Relaxed surfaces of BSb4Cu15Te20 (I-4)

Miller indices refer to the conventional cell with roughly a = 13.3 Å, c = 12.0 Å. A slab's termination, or an adsorbate's site, needn't be the most stable one. Unless it was free, the lattice is the bulk crystal's, which may come from another functional.

A (312) slab (3 B, 45 Cu, 12 Sb and 60 Te atoms), relaxed in RPBE with the first 60 atoms held:
120
Lattice="11.4517 0 0 1.5729 28.3265 0 0 0 22.6745" pbc="T T F"
Te 10.852 15.496 6.032
Te 12.153 24.232 5.994
Te 9.071 26.908 6.027
Te 4.042 1.612 6.056
Te 8.062 2.796 6.071
Te 0.966 4.366 6.06
Te 8.932 7.376 6.101
Te 7.279 18.5 6.074
Te 4.186 21.202 6.087
Te 5.368 9.965 6.211
Te 2.562 12.43 6.227
Te 6.357 13.922 6.167
Te 11.214 19.675 6.188
Te 0.019 0.047 6.285
Te 1.813 8.766 6.348
Te 4.784 25.316 6.259
Te 4.904 5.761 6.355
Te 9.743 11.361 6.397
Te 3.304 16.935 6.496
Te 8.115 22.637 6.54
Cu 9.017 0.521 6.924
Cu 1.604 1.979 6.988
Cu 5.707 3.39 7.031
Cu 2.473 6.306 6.991
Cu 10.74 9.057 7.004
Cu 7.244 11.648 7.046
Cu 11.539 13.118 6.982
Cu 3.989 14.505 7.049
Sb 8.209 15.984 7.019
Cu 12.282 17.444 7.049
Sb 1.555 21.722 7.029
Cu 9.757 24.568 7.028
Cu 2.362 26.02 6.956
Sb 9.796 4.834 7.059
Cu 6.478 7.683 7.068
B 3.273 10.406 7.148
Sb 6.5 27.431 7.116
Cu 4.881 18.877 7.151
Cu 8.864 20.271 7.179
Cu 5.677 23.043 7.208
Te 3.281 10.4 9.423
Te 8.989 0.636 9.563
Te 1.415 1.726 9.625
Te 2.404 6.375 9.611
Te 10.858 8.972 9.619
Te 11.319 13.098 9.624
Te 2.663 25.911 9.562
Te 5.916 3.263 9.661
Te 6.457 7.372 9.719
Te 7.264 11.991 9.658
Te 4.271 14.709 9.67
Te 12.182 17.775 9.657
Te 9.617 24.376 9.663
Te 5.049 19.12 9.799
Te 8.691 20.35 9.804
Te 5.773 22.895 9.829
Te 8.173 16.087 9.913
Te 1.504 21.72 9.904
Te 9.793 4.714 9.962
Te 6.533 27.352 10.012
Cu 4.081 8.134 10.49
Cu 0.936 10.874 10.488
Cu 4.812 12.283 10.466
B 6.512 20.783 10.53
Cu 3.306 23.553 10.511
Cu 6.623 0.951 10.629
Cu 11.462 6.64 10.562
Cu 8.972 13.701 10.595
Cu 5.725 16.692 10.591
Cu 9.743 18.064 10.602
Cu 2.544 19.421 10.609
Cu 10.445 22.109 10.62
Cu 4.029 27.861 10.594
Cu 10.588 2.33 10.667
Sb 3.224 3.76 10.693
Cu 7.326 5.15 10.724
Cu 7.273 24.887 10.667
Sb 11.455 26.42 10.69
Sb 8.195 9.446 10.799
Sb 1.587 15.194 10.817
Te 6.559 20.761 12.845
Te 4.19 8.039 13.125
Te 0.902 11.026 13.115
Te 4.791 12.343 13.123
Te 11.424 6.696 13.186
Te 9.126 13.728 13.205
Te 5.638 16.607 13.215
Te 9.89 17.825 13.23
Te 2.532 19.267 13.234
Te 10.627 22.226 13.242
Te 3.279 23.615 13.162
Te 4.034 28.037 13.228
Te 6.741 1.215 13.325
Te 10.37 2.47 13.335
Te 7.396 25.17 13.288
Te 7.43 4.995 13.399
Cu 7.427 18.407 13.383
Cu 4.118 21.229 13.44
Cu 8.114 22.717 13.386
B 8.181 2.894 13.453
Cu 11.407 0.112 13.633
Cu 4.225 1.515 13.635
Cu 0.663 4.313 13.646
Cu 4.916 5.61 13.585
Cu 9.855 11.295 13.638
Te 3.147 3.797 13.714
Cu 8.969 7.025 13.73
Cu 5.691 10.034 13.655
Cu 12.301 24.074 13.704
Cu 9.009 27.111 13.672
Te 11.432 26.444 13.763
Te 8.146 9.425 13.877
Cu 2.41 12.979 13.909
Cu 3.163 16.854 13.943
Cu 10.838 15.517 13.954
Sb 6.551 14.174 14.441
Sb 1.703 8.604 14.451
Sb 11.468 19.803 14.544
Sb 4.833 25.583 14.532
Te 1.65 15.129 14.988

A (310) slab (2 B, 30 Cu, 8 Sb and 40 Te atoms), relaxed in RPBE with the first 40 atoms held:
80
Lattice="12.2129 0 0 -6.1064 21.6626 0 0 0 21.1232" pbc="T T F"
Te 1.621 0.001 9.237
Te 1.349 4.348 9.183
Te 7.804 4.337 9.23
Te 1.707 17.272 9.176
Cu 9.302 6.455 9.326
Te 1.695 8.731 9.3
Cu 9.288 2.209 9.352
Cu 2.911 2.254 9.369
Cu 2.925 6.437 9.371
Cu -3.053 19.496 9.413
Cu 3.053 19.496 9.413
Te 7.802 8.6 9.526
Cu 3.195 10.875 9.501
Cu 9.032 10.893 9.456
Cu -3.195 15.076 9.458
Cu 3.181 15.121 9.475
Te 1.697 12.993 9.597
Te 7.455 12.982 9.644
Te -4.486 17.329 9.59
Te 7.813 0.058 9.651
Te 4.411 2.053 11.514
Cu 0.015 4.272 11.473
Te 4.4 6.736 11.522
Cu 6.091 8.772 11.519
Sb 0.025 17.303 11.519
Te 10.517 2.279 11.645
Sb 6.081 4.393 11.553
Te -1.621 6.322 11.578
Sb 0.025 8.692 11.641
Te -1.697 11.015 11.584
Te 4.757 11.061 11.595
Cu 0 12.998 11.58
B 6.106 12.998 11.58
Te 4.757 14.934 11.564
Te -1.697 14.98 11.575
Cu 6.091 17.223 11.641
Te 4.4 19.259 11.638
Te -1.621 19.673 11.581
Sb 6.081 21.602 11.607
Cu 6.122 0.061 11.687
Sb 6.293 8.608 7.068
Sb 0.116 12.936 7.147
Sb 6.297 17.437 7.088
Sb 6.3 0.01 7.183
Te 4.415 2.153 7.195
Te 10.737 2.521 7.185
Te -1.42 6.214 7.176
Te 4.396 6.471 7.18
Te 4.471 10.807 7.211
Te 4.455 15.25 7.168
Te -1.655 19.482 7.205
Te 4.422 19.618 7.196
Te -1.707 10.737 7.299
Te -1.755 15.091 7.26
Cu 11.673 0.18 7.845
Cu 5.644 4.322 7.827
Cu -0.483 17.265 7.803
B -0.421 4.357 7.878
Cu -0.462 8.54 7.889
Cu 5.574 13.042 7.863
Cu 8.583 10.826 13.212
Cu 2.81 10.871 13.224
Cu 2.8 15.139 13.17
Cu -3.615 15.198 13.211
Cu 2.576 2.108 13.268
Cu 2.595 6.501 13.286
Cu 8.72 6.508 13.275
Cu -3.475 19.399 13.286
Cu 8.662 2.206 13.375
Cu 2.573 19.543 13.369
Te 7.325 13.011 13.508
Te 1.45 4.315 13.63
Te 1.564 13.007 13.644
Te 7.475 8.649 13.728
Te 7.513 0.025 13.86
Te 1.589 17.249 13.897
Te -4.767 17.322 13.862
Te 7.516 4.382 14.015
Te 1.645 8.748 13.995
Te -4.581 21.591 14.001

A (310) slab with H2O added as an adsorbate (2 B, 30 Cu, 2 H, 1 O, 8 Sb and 40 Te atoms), relaxed in RPBE with the first 40 atoms held:
83
Lattice="12.2129 0 0 -6.1064 21.6626 0 0 0 21.1232" pbc="T T F"
Sb 6.293 8.608 5.818
Sb 6.297 17.437 5.838
Sb 6.3 0.01 5.933
Te 4.415 2.153 5.945
Te 10.737 2.521 5.935
Te -1.42 6.214 5.926
Te 4.396 6.471 5.93
Sb 0.116 12.936 5.897
Te 4.455 15.25 5.918
Te 4.422 19.618 5.946
Te -1.707 10.737 6.049
Te 4.471 10.807 5.961
Te -1.755 15.091 6.01
Te -1.655 19.482 5.955
Cu 11.673 0.18 6.595
Cu 5.644 4.322 6.577
B -0.421 4.357 6.628
Cu -0.462 8.54 6.639
Cu 5.574 13.042 6.613
Cu -0.483 17.265 6.553
Te 1.349 4.348 7.933
Te 1.707 17.272 7.926
Te 1.621 0.001 7.987
Te 7.804 4.337 7.98
Cu 9.288 2.209 8.102
Cu 2.911 2.254 8.119
Cu 2.925 6.437 8.121
Cu 9.302 6.455 8.076
Te 1.695 8.731 8.05
Cu 9.032 10.893 8.206
Cu -3.195 15.076 8.208
Cu 3.181 15.121 8.225
Cu -3.053 19.496 8.163
Cu 3.053 19.496 8.163
Te 7.802 8.6 8.276
Cu 3.195 10.875 8.251
Te 1.697 12.993 8.347
Te -4.486 17.329 8.34
Te 7.813 0.058 8.401
Te 7.455 12.982 8.394
Te 4.453 1.997 10.215
Te 4.501 6.833 10.166
Te 4.796 14.933 10.247
Te 10.651 2.409 10.335
Sb 6.114 4.404 10.347
Te -1.56 6.293 10.333
Te 4.844 11.021 10.26
Te -1.633 11.11 10.33
B 6.136 12.996 10.317
Te -1.625 14.926 10.315
Sb 0.063 17.303 10.326
Te 4.541 19.154 10.291
Te -1.568 19.711 10.322
Cu 0.204 4.354 10.412
Sb 0.052 8.718 10.433
Sb 6.101 21.606 10.395
Cu 6.205 0.075 10.54
Cu 6.273 8.765 10.469
Cu 0.157 13.013 10.539
Cu 6.282 17.142 10.599
Cu 2.903 10.923 11.915
Cu 8.644 10.859 11.946
Cu -3.568 15.189 11.905
Cu 2.647 2.109 11.993
Cu 8.797 2.243 12.049
Cu 8.797 6.463 12.047
Cu 2.742 6.592 11.974
Cu -3.412 19.392 12.031
Cu 2.717 19.485 12.029
Te 7.34 13.017 12.248
Cu 3.196 15.254 12.245
Te 1.834 13.121 12.445
Te 1.705 4.379 12.477
Te 7.746 0.017 12.573
Te 7.679 8.651 12.606
Te 1.74 8.812 12.721
Te 1.622 17.272 12.676
Te -4.516 21.595 12.737
Te 7.568 4.353 12.786
Te -4.597 17.302 12.795
H 5.342 16.114 13.863
O 4.579 15.541 14.096
H 4.992 14.684 14.3

A (310) slab with H2O added as an adsorbate (2 B, 30 Cu, 2 H, 1 O, 8 Sb and 40 Te atoms), relaxed in RPBE with the first 40 atoms held:
83
Lattice="12.2129 0 0 -6.1064 21.6626 0 0 0 21.1232" pbc="T T F"
Te 7.516 4.382 5.858
Te 1.645 8.748 5.878
Te -4.581 21.591 5.873
Te 7.513 0.025 6.013
Te 1.589 17.249 5.977
Te -4.767 17.322 6.011
Te 7.475 8.649 6.145
Te 1.45 4.315 6.244
Te 1.564 13.007 6.23
Te 7.325 13.011 6.365
Cu 8.662 2.206 6.498
Cu 2.573 19.543 6.504
Cu 2.576 2.108 6.605
Cu 2.595 6.501 6.587
Cu 8.72 6.508 6.598
Cu 2.81 10.871 6.649
Cu -3.475 19.399 6.587
Cu 8.583 10.826 6.661
Cu 2.8 15.139 6.703
Cu -3.615 15.198 6.662
Cu 6.122 0.061 8.186
Te 10.517 2.279 8.228
Sb 0.025 8.692 8.233
Cu 6.091 17.223 8.233
Te 4.4 19.259 8.236
Sb 6.081 4.393 8.32
Te -1.621 6.322 8.295
Te -1.697 11.015 8.289
Te 4.757 11.061 8.278
Cu 0 12.998 8.294
B 6.106 12.998 8.294
Te 4.757 14.934 8.309
Te -1.697 14.98 8.298
Te -1.621 19.673 8.292
Sb 6.081 21.602 8.267
Te 4.411 2.053 8.359
Cu 0.015 4.272 8.401
Te 4.4 6.736 8.352
Cu 6.091 8.772 8.354
Sb 0.025 17.303 8.354
Te 7.448 12.98 10.209
Te 7.643 0.011 10.34
Te 7.648 8.617 10.42
Cu 3.207 10.917 10.41
Cu 9.024 10.871 10.433
Te 1.574 12.989 10.373
Cu -3.198 15.092 10.447
Cu 3.216 15.07 10.447
Te -4.603 17.334 10.352
Cu 9.23 2.104 10.528
Cu -3.021 19.443 10.502
Cu 3.076 19.524 10.482
Cu 3.056 2.204 10.605
Te 1.466 4.342 10.599
Te 7.797 4.321 10.647
Cu 3.055 6.495 10.594
Cu 9.247 6.528 10.562
Te 1.725 8.739 10.576
Te -4.411 21.659 10.62
Te 1.741 17.255 10.669
B -0.331 4.341 11.877
Cu 11.736 0.148 11.99
Cu -0.446 8.529 11.957
Cu 5.666 4.315 12.092
Cu -0.438 17.289 12.061
Cu 5.911 13.036 12.341
Te 10.814 2.516 12.588
Te -1.365 6.173 12.616
Te -1.748 10.691 12.607
Te -1.764 15.13 12.64
Te 4.498 10.873 12.67
Te 4.494 15.191 12.718
Te -1.7 19.433 12.743
Te 4.398 19.66 12.712
Te 4.418 2.172 12.816
Te 4.397 6.444 12.812
Sb 0.05 12.921 12.817
Sb 0.136 21.632 12.839
Sb 6.238 8.631 12.916
Sb 6.232 17.446 12.863
H 8.114 12.215 13.935
H 8.175 13.743 13.91
O 7.546 13.004 14.023

A (310) slab with H2O added as an adsorbate (2 B, 30 Cu, 2 H, 1 O, 8 Sb and 40 Te atoms), relaxed in RPBE with the first 40 atoms held:
83
Lattice="12.2129 0 0 -6.1064 21.6626 0 0 0 21.1232" pbc="T T F"
Te 7.516 4.382 5.858
Te 1.645 8.748 5.878
Te -4.581 21.591 5.873
Te 7.513 0.025 6.013
Te 1.589 17.249 5.977
Te -4.767 17.322 6.011
Te 7.475 8.649 6.145
Te 1.45 4.315 6.244
Te 1.564 13.007 6.23
Te 7.325 13.011 6.365
Cu 8.662 2.206 6.498
Cu 2.573 19.543 6.504
Cu 2.576 2.108 6.605
Cu 2.595 6.501 6.587
Cu 8.72 6.508 6.598
Cu 2.81 10.871 6.649
Cu -3.475 19.399 6.587
Cu 8.583 10.826 6.661
Cu 2.8 15.139 6.703
Cu -3.615 15.198 6.662
Cu 6.122 0.061 8.186
Te 10.517 2.279 8.228
Sb 0.025 8.692 8.233
Cu 6.091 17.223 8.233
Te 4.4 19.259 8.236
Sb 6.081 4.393 8.32
Te -1.621 6.322 8.295
Te -1.697 11.015 8.289
Te 4.757 11.061 8.278
Cu 0 12.998 8.294
B 6.106 12.998 8.294
Te 4.757 14.934 8.309
Te -1.697 14.98 8.298
Te -1.621 19.673 8.292
Sb 6.081 21.602 8.267
Te 4.411 2.053 8.359
Cu 0.015 4.272 8.401
Te 4.4 6.736 8.352
Cu 6.091 8.772 8.354
Sb 0.025 17.303 8.354
Te 7.408 12.978 10.231
Te 7.657 0.034 10.347
Te 7.637 8.606 10.438
Cu 3.213 10.941 10.417
Cu 9.012 10.869 10.45
Te 1.564 12.992 10.371
Te -4.615 17.323 10.36
Cu 3.239 15.036 10.464
Cu -3.205 15.083 10.46
Cu -3.04 19.447 10.497
Cu 3.074 19.528 10.49
Te 1.683 0.009 10.624
Cu 9.304 2.116 10.57
Cu 3.033 2.243 10.592
Te 7.843 4.325 10.634
Te 1.421 4.351 10.551
Cu 3.034 6.47 10.582
Cu 9.308 6.526 10.601
Te 1.73 8.744 10.575
Te 1.758 17.241 10.665
Cu 11.738 0.165 12.031
Cu -0.428 8.565 11.991
Cu 5.495 13.053 11.984
Cu -0.428 17.247 12.047
Cu 5.711 4.316 12.068
B -0.057 4.354 12.31
Te -1.757 10.707 12.615
Te 10.791 2.503 12.68
Te -1.376 6.231 12.689
Te 4.379 10.842 12.75
Te -1.787 15.128 12.652
Te -1.692 19.406 12.724
Te 4.406 19.654 12.718
Te 4.421 2.196 12.791
Te 4.399 6.42 12.791
Sb 0.031 12.932 12.818
Te 4.386 15.236 12.804
Sb 0.124 21.613 12.834
Sb 6.215 8.663 12.925
Sb 6.228 17.432 12.869
H 1.532 3.547 13.645
O 0.944 4.337 13.676
H 1.543 5.119 13.657

A (310) slab (2 B, 30 Cu, 8 Sb and 40 Te atoms), relaxed in RPBE with the first 40 atoms held:
80
Lattice="12.2129 0 0 -6.1064 21.6626 0 0 0 21.1232" pbc="T T F"
Sb 6.293 8.608 5.818
Sb 6.297 17.437 5.838
Sb 6.3 0.01 5.933
Te 4.415 2.153 5.945
Te 10.737 2.521 5.935
Te -1.42 6.214 5.926
Te 4.396 6.471 5.93
Sb 0.116 12.936 5.897
Te 4.455 15.25 5.918
Te 4.422 19.618 5.946
Te -1.707 10.737 6.049
Te 4.471 10.807 5.961
Te -1.755 15.091 6.01
Te -1.655 19.482 5.955
Cu 11.673 0.18 6.595
Cu 5.644 4.322 6.577
B -0.421 4.357 6.628
Cu -0.462 8.54 6.639
Cu 5.574 13.042 6.613
Cu -0.483 17.265 6.553
Te 1.349 4.348 7.933
Te 1.707 17.272 7.926
Te 1.621 0.001 7.987
Te 7.804 4.337 7.98
Cu 9.288 2.209 8.102
Cu 2.911 2.254 8.119
Cu 2.925 6.437 8.121
Cu 9.302 6.455 8.076
Te 1.695 8.731 8.05
Cu 9.032 10.893 8.206
Cu -3.195 15.076 8.208
Cu 3.181 15.121 8.225
Cu -3.053 19.496 8.163
Cu 3.053 19.496 8.163
Te 7.802 8.6 8.276
Cu 3.195 10.875 8.251
Te 1.697 12.993 8.347
Te -4.486 17.329 8.34
Te 7.813 0.058 8.401
Te 7.455 12.982 8.394
Te 4.458 2.006 10.211
Te 4.501 6.834 10.163
Te 4.831 14.948 10.244
Te 10.646 2.401 10.336
Sb 6.118 4.408 10.35
Te -1.564 6.284 10.332
Te 4.839 11.021 10.262
Te -1.647 11.102 10.333
B 6.144 12.985 10.318
Te -1.639 14.918 10.323
Sb 0.04 17.317 10.315
Te 4.559 19.146 10.282
Te -1.567 19.739 10.306
Cu 0.202 4.346 10.409
Sb 0.044 8.71 10.431
Sb 6.106 21.607 10.399
Cu 6.217 0.088 10.545
Cu 6.273 8.768 10.473
Cu 0.148 13.01 10.553
Cu 6.308 17.157 10.607
Cu 8.633 10.828 11.941
Cu 2.913 10.857 11.921
Cu -3.568 15.159 11.938
Cu 2.875 15.177 11.858
Cu 2.66 2.121 11.995
Cu 8.791 2.232 12.049
Cu 8.796 6.433 12.05
Cu 2.748 6.581 11.97
Cu -3.386 19.471 12.045
Cu 2.737 19.507 12.003
Te 7.348 12.996 12.244
Te 1.694 4.381 12.478
Te 1.772 13.016 12.511
Te 7.734 0.007 12.594
Te 7.677 8.623 12.609
Te 1.659 17.269 12.636
Te 1.708 8.773 12.737
Te -4.502 17.332 12.742
Te 7.555 4.335 12.797
Te -4.536 21.633 12.761

A (310) slab with NH3 added as an adsorbate (2 B, 30 Cu, 3 H, 1 N, 8 Sb and 40 Te atoms), relaxed in RPBE with the first 40 atoms held:
84
Lattice="12.2129 0 0 -6.1064 21.6626 0 0 0 21.1232" pbc="T T F"
Te 7.516 4.382 5.858
Te 1.645 8.748 5.878
Te -4.581 21.591 5.873
Te 7.513 0.025 6.013
Te 1.589 17.249 5.977
Te -4.767 17.322 6.011
Te 7.475 8.649 6.145
Te 1.45 4.315 6.244
Te 1.564 13.007 6.23
Te 7.325 13.011 6.365
Cu 8.662 2.206 6.498
Cu 2.573 19.543 6.504
Cu 2.576 2.108 6.605
Cu 2.595 6.501 6.587
Cu 8.72 6.508 6.598
Cu 2.81 10.871 6.649
Cu -3.475 19.399 6.587
Cu 8.583 10.826 6.661
Cu 2.8 15.139 6.703
Cu -3.615 15.198 6.662
Cu 6.122 0.061 8.186
Te 10.517 2.279 8.228
Sb 0.025 8.692 8.233
Cu 6.091 17.223 8.233
Te 4.4 19.259 8.236
Sb 6.081 4.393 8.32
Te -1.621 6.322 8.295
Te -1.697 11.015 8.289
Te 4.757 11.061 8.278
Cu 0 12.998 8.294
B 6.106 12.998 8.294
Te 4.757 14.934 8.309
Te -1.697 14.98 8.298
Te -1.621 19.673 8.292
Sb 6.081 21.602 8.267
Te 4.411 2.053 8.359
Cu 0.015 4.272 8.401
Te 4.4 6.736 8.352
Cu 6.091 8.772 8.354
Sb 0.025 17.303 8.354
Te 7.41 12.98 10.231
Te 7.657 0.023 10.338
Te 7.641 8.617 10.43
Cu 3.214 10.937 10.416
Te 1.565 12.989 10.37
Te -4.613 17.325 10.358
Cu 9.276 2.116 10.549
Cu 9.017 10.876 10.453
Cu 3.241 15.032 10.465
Cu -3.205 15.086 10.46
Cu -3.039 19.45 10.497
Cu 3.078 19.52 10.492
Te 1.687 0.015 10.625
Cu 3.037 2.252 10.596
Te 7.835 4.326 10.634
Te 1.413 4.351 10.562
Cu 3.038 6.463 10.585
Cu 9.285 6.526 10.584
Te 1.731 8.739 10.577
Te 1.759 17.236 10.665
Cu 11.743 0.159 12.035
Cu -0.424 8.566 11.998
Cu 5.495 13.054 11.982
Cu -0.428 17.245 12.045
Cu 5.706 4.317 12.074
B -0.036 4.351 12.351
Te 10.768 2.494 12.649
Te -1.752 10.71 12.619
Te -1.4 6.236 12.666
Te 4.383 10.843 12.748
Te -1.786 15.128 12.652
Te -1.686 19.407 12.722
Te 4.409 19.651 12.721
Te 4.44 2.181 12.785
Te 4.42 6.438 12.787
Sb 0.036 12.935 12.817
Te 4.387 15.235 12.804
Sb 0.14 21.605 12.83
Sb 6.231 8.673 12.921
Sb 6.232 17.429 12.868
H 1.531 3.499 13.684
N 0.926 4.332 13.671
H 1.547 5.155 13.696
H 0.37 4.332 14.536

A (310) slab with NH3 added as an adsorbate (2 B, 30 Cu, 3 H, 1 N, 8 Sb and 40 Te atoms), relaxed in RPBE with the first 40 atoms held:
84
Lattice="12.2129 0 0 -6.1064 21.6626 0 0 0 21.1232" pbc="T T F"
Sb 6.293 8.608 5.818
Sb 6.297 17.437 5.838
Sb 6.3 0.01 5.933
Te 4.415 2.153 5.945
Te 10.737 2.521 5.935
Te -1.42 6.214 5.926
Te 4.396 6.471 5.93
Sb 0.116 12.936 5.897
Te 4.455 15.25 5.918
Te 4.422 19.618 5.946
Te -1.707 10.737 6.049
Te 4.471 10.807 5.961
Te -1.755 15.091 6.01
Te -1.655 19.482 5.955
Cu 11.673 0.18 6.595
Cu 5.644 4.322 6.577
B -0.421 4.357 6.628
Cu -0.462 8.54 6.639
Cu 5.574 13.042 6.613
Cu -0.483 17.265 6.553
Te 1.349 4.348 7.933
Te 1.707 17.272 7.926
Te 1.621 0.001 7.987
Te 7.804 4.337 7.98
Cu 9.288 2.209 8.102
Cu 2.911 2.254 8.119
Cu 2.925 6.437 8.121
Cu 9.302 6.455 8.076
Te 1.695 8.731 8.05
Cu 9.032 10.893 8.206
Cu -3.195 15.076 8.208
Cu 3.181 15.121 8.225
Cu -3.053 19.496 8.163
Cu 3.053 19.496 8.163
Te 7.802 8.6 8.276
Cu 3.195 10.875 8.251
Te 1.697 12.993 8.347
Te -4.486 17.329 8.34
Te 7.813 0.058 8.401
Te 7.455 12.982 8.394
Te 4.458 1.997 10.214
Te 4.503 6.835 10.164
Te 10.654 2.408 10.333
Sb 6.115 4.403 10.348
Te -1.562 6.292 10.333
Te 4.847 11.017 10.259
Te -1.642 11.107 10.332
B 6.13 12.998 10.314
Te -1.644 14.928 10.318
Te 4.777 14.926 10.28
Sb 0.06 17.295 10.317
Te 4.543 19.15 10.293
Te -1.557 19.719 10.31
Cu 0.206 4.356 10.413
Sb 0.049 8.719 10.432
Sb 6.101 21.608 10.393
Cu 6.214 0.078 10.546
Cu 6.279 8.768 10.473
Cu 0.137 13.017 10.513
Cu 6.281 17.129 10.599
Cu 8.632 10.826 11.938
Cu 2.896 10.94 11.906
Cu -3.584 15.184 11.914
Cu 2.65 2.141 11.986
Cu 8.799 2.225 12.045
Cu 8.796 6.44 12.049
Cu 2.745 6.609 11.973
Cu -3.393 19.449 12.027
Cu 2.707 19.463 12.023
Te 7.353 13.002 12.234
Te 1.825 13.144 12.406
Cu 3.325 15.208 12.444
Te 1.7 4.402 12.483
Te 7.75 0.001 12.585
Te 7.673 8.625 12.621
Te 1.638 17.237 12.65
Te 1.74 8.829 12.718
Te -4.518 21.631 12.737
Te 7.566 4.331 12.787
Te -4.547 17.337 12.765
H 5.342 16.099 13.964
N 4.593 15.413 14.131
H 5.062 14.523 14.319
H 4.117 15.688 14.993

A (310) slab (2 B, 30 Cu, 8 Sb and 40 Te atoms), relaxed in RPBE with the first 40 atoms held:
80
Lattice="12.2129 0 0 -6.1064 21.6626 0 0 0 21.1232" pbc="T T F"
Te 7.516 4.382 5.858
Te 1.645 8.748 5.878
Te -4.581 21.591 5.873
Te 7.513 0.025 6.013
Te 1.589 17.249 5.977
Te -4.767 17.322 6.011
Te 7.475 8.649 6.145
Te 1.45 4.315 6.244
Te 1.564 13.007 6.23
Te 7.325 13.011 6.365
Cu 8.662 2.206 6.498
Cu 2.573 19.543 6.504
Cu 2.576 2.108 6.605
Cu 2.595 6.501 6.587
Cu 8.72 6.508 6.598
Cu 2.81 10.871 6.649
Cu -3.475 19.399 6.587
Cu 8.583 10.826 6.661
Cu 2.8 15.139 6.703
Cu -3.615 15.198 6.662
Cu 6.122 0.061 8.186
Te 10.517 2.279 8.228
Sb 0.025 8.692 8.233
Cu 6.091 17.223 8.233
Te 4.4 19.259 8.236
Sb 6.081 4.393 8.32
Te -1.621 6.322 8.295
Te -1.697 11.015 8.289
Te 4.757 11.061 8.278
Cu 0 12.998 8.294
B 6.106 12.998 8.294
Te 4.757 14.934 8.309
Te -1.697 14.98 8.298
Te -1.621 19.673 8.292
Sb 6.081 21.602 8.267
Te 4.411 2.053 8.359
Cu 0.015 4.272 8.401
Te 4.4 6.736 8.352
Cu 6.091 8.772 8.354
Sb 0.025 17.303 8.354
Te 7.408 12.98 10.231
Te 7.648 0.007 10.338
Te 7.638 8.626 10.427
Cu 3.222 10.946 10.422
Cu 9.015 10.879 10.445
Te 1.564 12.988 10.371
Te -4.615 17.32 10.36
Cu 9.234 2.102 10.526
Cu 3.241 15.03 10.465
Cu -3.203 15.082 10.463
Cu -3.033 19.435 10.499
Cu 3.074 19.514 10.484
Cu 3.054 2.203 10.602
Te 1.47 4.347 10.596
Te 7.799 4.321 10.645
Cu 3.058 6.502 10.598
Cu 9.24 6.532 10.559
Te 1.744 8.754 10.57
Te -4.411 21.656 10.62
Te 1.756 17.229 10.665
B -0.328 4.352 11.871
Cu 11.736 0.159 11.992
Cu -0.428 8.556 11.952
Cu 5.495 13.054 11.986
Cu -0.429 17.241 12.049
Cu 5.669 4.312 12.09
Te 10.815 2.527 12.587
Te -1.351 6.192 12.6
Te -1.751 10.689 12.603
Te 4.394 10.839 12.749
Te -1.784 15.119 12.654
Te -1.682 19.404 12.722
Te 4.404 19.663 12.709
Te 4.421 2.164 12.81
Te 4.406 6.448 12.813
Sb 0.032 12.92 12.817
Te 4.388 15.239 12.804
Sb 0.135 21.619 12.833
Sb 6.233 8.652 12.922
Sb 6.227 17.439 12.869
